Relaxed surfaces of SrRh2Ga3 (Cmcm)

Miller indices refer to the conventional cell with roughly a = 10.2 Å, b = 7.9 Å, c = 5.7 Å. A slab's termination, or an adsorbate's site, needn't be the most stable one. Unless it was free, the lattice is the bulk crystal's, which may come from another functional.

A (100) slab (18 Ga, 12 Rh and 6 Sr atoms), relaxed in r2SCAN:
36
Lattice="5.6588 0 0 0 7.7669 0 0 0 30.6801" pbc="T T F"
Ga 4.244 4.204 7.847
Sr 1.415 6.237 8.022
Ga 1.415 1.813 9.636
Rh 0.039 3.917 9.784
Rh 2.79 3.917 9.784
Ga 4.244 6.009 9.865
Ga 4.244 2.008 10.295
Rh 0.023 0.025 10.751
Rh 2.806 0.025 10.751
Ga 1.415 5.549 11.03
Ga 4.244 0.529 12.753
Sr 1.415 2.631 12.8
Ga 1.415 7.292 12.81
Sr 4.244 5.107 12.881
Ga 4.244 2.181 14.735
Ga 1.415 5.575 14.725
Rh 2.835 0 14.821
Rh 5.653 0 14.821
Ga 1.415 1.702 15.945
Rh 0.005 3.884 15.859
Rh 2.824 3.884 15.859
Ga 4.244 6.075 15.955
Sr 1.415 6.543 17.799
Sr 4.244 1.252 17.88
Ga 1.415 3.354 17.927
Ga 4.244 4.359 17.87
Ga 4.244 6.101 19.65
Rh 2.853 3.858 19.929
Rh 5.635 3.858 19.929
Ga 1.415 1.876 20.385
Ga 1.415 5.641 20.815
Rh 2.868 7.734 20.896
Rh 5.62 7.734 20.896
Ga 4.244 2.071 21.044
Sr 4.244 5.413 22.658
Ga 1.415 7.446 22.833

A (100) slab (18 Ga, 12 Rh and 6 Sr atoms), relaxed in r2SCAN with the first 12 atoms held:
36
Lattice="5.6588 0 0 0 7.7669 0 0 0 28.7278" pbc="T T F"
Ga 4.244 2.188 12.793
Ga 1.415 5.579 12.793
Rh 0 0 12.871
Rh 2.829 0 12.871
Rh 0 3.883 13.904
Rh 2.829 3.883 13.904
Ga 1.415 1.696 13.982
Ga 4.244 6.071 13.982
Sr 4.244 1.24 15.934
Ga 1.415 3.376 15.934
Ga 4.244 4.391 15.934
Sr 1.415 6.527 15.934
Ga 1.415 1.857 7.862
Ga 4.244 5.91 7.862
Rh 0 3.883 8.153
Rh 2.829 3.883 8.153
Ga 4.244 1.953 8.305
Ga 1.415 5.814 8.305
Rh 0 0 8.842
Rh 2.829 0 8.842
Ga 4.244 0.513 10.833
Sr 1.415 2.703 10.848
Sr 4.244 5.064 10.848
Ga 1.415 7.254 10.833
Ga 1.415 1.632 17.818
Ga 4.244 6.134 17.818
Rh 0 3.883 17.955
Rh 2.829 3.883 17.955
Rh 0 0 19.054
Rh 2.829 0 19.054
Ga 4.244 2.196 19.078
Ga 1.415 5.57 19.078
Sr 1.415 2.463 20.891
Sr 4.244 5.304 20.891
Ga 4.244 0.73 21.154
Ga 1.415 7.037 21.154

A (110) slab (12 Ga, 8 Rh and 4 Sr atoms), relaxed in r2SCAN:
24
Lattice="5.6588 0 0 0 6.405 0 0 0 28.0824" pbc="T T F"
Ga 1.415 4.291 7.967
Sr 1.415 1.048 8.871
Rh 2.838 4.105 9.876
Rh 5.65 4.105 9.876
Ga 4.244 6.066 10.34
Ga 4.244 2.167 10.377
Ga 1.415 5.453 11.381
Ga 1.415 2.842 11.574
Rh 2.85 0.924 12.171
Rh 5.638 0.924 12.171
Sr 4.244 4.172 12.998
Ga 1.415 5.979 13.879
Ga 4.244 0.805 14.204
Sr 1.415 2.611 15.085
Rh 0.02 5.859 15.912
Rh 2.809 5.859 15.912
Ga 4.244 3.941 16.509
Ga 4.244 1.33 16.702
Ga 1.415 0.717 17.742
Ga 1.415 4.616 17.705
Rh 0.009 2.678 18.206
Rh 2.821 2.678 18.206
Sr 4.244 5.735 19.211
Ga 4.244 2.492 20.115

A (010) slab (18 Ga, 12 Rh and 6 Sr atoms), relaxed in r2SCAN:
36
Lattice="5.6588 0 0 0 10.1867 0 0 0 26.5585" pbc="T T F"
Ga 1.415 1.922 8.012
Ga 1.415 8.265 8.012
Sr 4.244 0 8.085
Ga 4.244 5.093 8.722
Ga 1.415 5.093 9.255
Rh 2.872 3.115 9.484
Rh 5.616 3.115 9.484
Rh 2.872 7.072 9.484
Rh 5.616 7.072 9.484
Sr 1.415 0 10.679
Ga 4.244 1.865 11.092
Ga 4.244 8.322 11.092
Ga 1.415 3.203 11.564
Ga 1.415 6.984 11.564
Sr 4.244 5.093 11.965
Ga 4.244 0 12.809
Rh 0 2.051 13.279
Rh 2.829 2.051 13.279
Rh 0 8.135 13.279
Rh 2.829 8.135 13.279
Ga 1.415 0 13.749
Sr 1.415 5.093 14.593
Ga 4.244 3.203 14.995
Ga 4.244 6.984 14.995
Ga 1.415 1.865 15.466
Ga 1.415 8.322 15.466
Sr 4.244 0 15.879
Rh 0.043 3.115 17.074
Rh 2.787 3.115 17.074
Rh 0.043 7.072 17.074
Rh 2.787 7.072 17.074
Ga 4.244 5.093 17.304
Ga 1.415 5.093 17.836
Sr 1.415 0 18.473
Ga 4.244 1.922 18.546
Ga 4.244 8.265 18.546

A (130) slab (30 Ga, 20 Rh and 10 Sr atoms), relaxed in r2SCAN:
60
Lattice="5.6588 0 0 0 15.7659 0 0 0 27.1765" pbc="T T F"
Ga 1.415 6.476 7.872
Ga 4.244 3.255 8.026
Sr 4.244 8.124 8.307
Ga 1.415 3.231 8.35
Sr 1.415 13.862 8.374
Rh 0.005 1.264 8.461
Rh 2.824 1.264 8.461
Ga 4.244 11.43 8.451
Ga 1.415 10.153 8.72
Rh 2.869 5.057 9.138
Rh 5.619 5.057 9.138
Ga 4.244 15.356 9.483
Ga 1.415 0.729 10.371
Ga 4.244 13.041 10.466
Rh 2.837 10.901 10.579
Rh 5.651 10.901 10.579
Ga 4.244 5.814 11.025
Sr 1.415 7.725 10.998
Sr 4.244 2.436 11.093
Ga 1.415 4.463 11.124
Ga 1.415 12.771 11.478
Rh 0.008 14.849 11.593
Rh 2.821 14.849 11.593
Ga 4.244 9.391 11.935
Ga 1.415 10.522 12.746
Rh 0.001 5.015 13.089
Rh 2.829 5.015 13.089
Ga 4.244 7.115 13.175
Sr 4.244 12.256 13.519
Ga 4.244 15.562 13.495
Sr 1.415 1.751 13.657
Ga 1.415 14.21 13.681
Ga 1.415 6.891 14.001
Rh 2.83 8.991 14.088
Rh 5.658 8.991 14.088
Ga 4.244 3.485 14.431
Ga 1.415 4.615 15.242
Rh 2.837 14.923 15.584
Rh 5.651 14.923 15.584
Ga 4.244 1.236 15.699
Ga 4.244 9.543 16.053
Sr 1.415 11.57 16.083
Sr 4.244 6.281 16.178
Ga 1.415 8.193 16.152
Rh 0.007 3.106 16.597
Rh 2.822 3.106 16.597
Ga 1.415 0.965 16.711
Ga 4.244 13.277 16.805
Ga 1.415 14.416 17.694
Rh 0.04 8.949 18.038
Rh 2.79 8.949 18.038
Ga 4.244 3.853 18.456
Ga 1.415 2.576 18.726
Rh 2.834 12.742 18.716
Rh 5.654 12.742 18.716
Sr 4.244 0.144 18.802
Ga 4.244 10.775 18.826
Sr 1.415 5.882 18.87
Ga 1.415 10.751 19.151
Ga 4.244 7.531 19.305
